Relaxed surfaces of BaPtO3 (C2/m)

Miller indices refer to the conventional cell with roughly a = 10.1 Å, b = 5.7 Å, c = 5.6 Å, beta = 106.1°. A slab's termination, or an adsorbate's site, needn't be the most stable one. Unless it was free, the lattice is the bulk crystal's, which may come from another functional.

A (100) slab (6 Ba, 18 O and 6 Pt atoms), relaxed in r2SCAN:
30
Lattice="5.5474 0 0 0 5.6685 0 0 0 28.9259" pbc="T T F"
O 0.164 2.834 8.066
Ba 0.793 0 8.187
O 2.894 1.526 8.849
O 2.894 4.142 8.849
Pt 4.298 2.834 9.522
Pt 1.533 2.834 9.559
O 0.127 1.536 10.287
O 0.127 4.132 10.287
O 2.926 2.834 11.051
Ba 3.606 0 11.239
Ba 0.92 2.834 12.807
O 1.393 0 12.969
O 4.173 1.29 13.72
O 4.173 4.378 13.72
Pt 0 0 14.463
Pt 2.774 0 14.463
O 1.374 1.29 15.206
O 1.374 4.378 15.206
O 4.155 0 15.957
Ba 4.627 2.834 16.119
Ba 1.941 0 17.687
O 2.621 2.834 17.875
O 5.42 1.536 18.639
O 5.42 4.132 18.639
Pt 1.25 2.834 19.404
Pt 4.014 2.834 19.367
O 2.653 1.526 20.077
O 2.653 4.142 20.077
Ba 4.754 0 20.739
O 5.384 2.834 20.86

A (112) slab (10 Ba, 30 O and 10 Pt atoms), relaxed in r2SCAN:
50
Lattice="5.7717 0 0 1.2926 11.7999 0 0 0 27.4861" pbc="T T F"
O 1.319 3.023 8.035
O 3.285 10.294 8.217
Ba 2.238 8.179 8.895
O 5.203 8.466 8.869
Pt 1.667 4.271 9.23
Ba 1.099 0.561 9.293
Pt 4.932 10.28 9.306
O 3.939 0.553 9.545
O 3.12 5.596 9.79
O 0.726 5.872 10.142
O 6.592 10.401 10.567
O 4.076 10.777 11.034
O 1.921 4.014 11.237
Ba 4.853 3.933 11.311
Pt 4.345 0.153 11.473
Pt 2.181 5.97 11.507
O 2.477 7.96 11.749
Ba 5.431 8.269 11.832
O 5.899 1.368 11.94
O 3.398 1.695 12.455
O 3.714 6.013 12.844
O 1.183 6.315 13.264
Ba 3.048 11.365 13.385
O 5.957 11.47 13.47
Pt 4.96 1.652 13.743
Pt 2.72 7.552 13.743
O 5.255 3.635 14.016
Ba 2.392 3.739 14.102
O 4.257 8.789 14.222
O 1.726 9.091 14.642
O 0.749 1.609 15.031
O 4.02 1.937 15.546
Ba 5.78 6.836 15.654
O 2.963 7.145 15.737
Pt 5.574 3.151 16.013
Pt 3.258 9.135 15.979
O 3.519 11.09 16.249
Ba 6.359 11.171 16.175
O 1.364 4.328 16.452
O 4.62 4.703 16.919
O 4.714 9.233 17.344
O 2.32 9.508 17.696
O 5.98 2.752 17.941
Ba 3.048 2.743 18.193
Pt 6.28 4.824 18.18
Pt 3.773 10.833 18.256
O 6.008 6.638 18.617
Ba 3.202 6.926 18.592
O 2.155 4.81 19.269
O 2.828 0.282 19.452

A (31-2) slab (10 Ba, 30 O and 10 Pt atoms), relaxed in r2SCAN:
50
Lattice="7.1782 0 0 -0.7103 9.8525 0 0 0 26.4814" pbc="T T F"
O 4.162 3.757 7.584
O 6.379 9.847 8.165
Ba 4.872 1.298 8.335
O 4.221 6.512 8.482
Pt 1.604 0.169 8.796
Pt 4.927 4.778 8.844
O 2.624 9.03 9.094
O 6.738 5.519 9.355
O 5.802 3.121 9.828
Ba 2.131 6.303 10.074
O 2.614 1.202 10.159
Ba 5.717 7.882 10.225
O 4.811 5.246 10.823
Pt 6.659 4.47 11.055
Pt 2.671 9.455 11.066
O 0.913 8.603 11.151
O 1.388 3.79 11.304
O 5.327 0.351 11.412
O 3.559 7.882 12.006
Ba 4.013 2.823 12.087
O 0.267 5.881 12.298
Ba 0.698 1.082 12.469
O 6.514 3.541 12.864
O 3.288 0.206 12.994
Pt 1.174 4.339 13.241
Pt 4.408 9.265 13.241
O 6.238 8.472 13.487
O 3.012 5.138 13.618
Ba 1.65 7.597 14.012
O 2.081 2.797 14.184
Ba 5.514 5.856 14.394
O 5.967 0.796 14.476
O 4.199 8.327 15.069
O 0.96 4.888 15.178
O 1.435 0.076 15.33
Pt 2.867 4.209 15.426
Pt 6.145 9.076 15.416
O 4.715 3.433 15.658
Ba 3.809 0.796 16.256
O -0.266 7.477 16.322
Ba 0.217 2.375 16.407
O 3.724 5.558 16.653
O 2.789 3.159 17.126
O 6.192 9.501 17.388
Pt 4.6 3.9 17.638
Pt 0.744 8.509 17.686
O 5.305 2.167 17.999
Ba 4.654 7.381 18.147
O 2.437 8.684 18.317
O 5.364 4.921 18.897
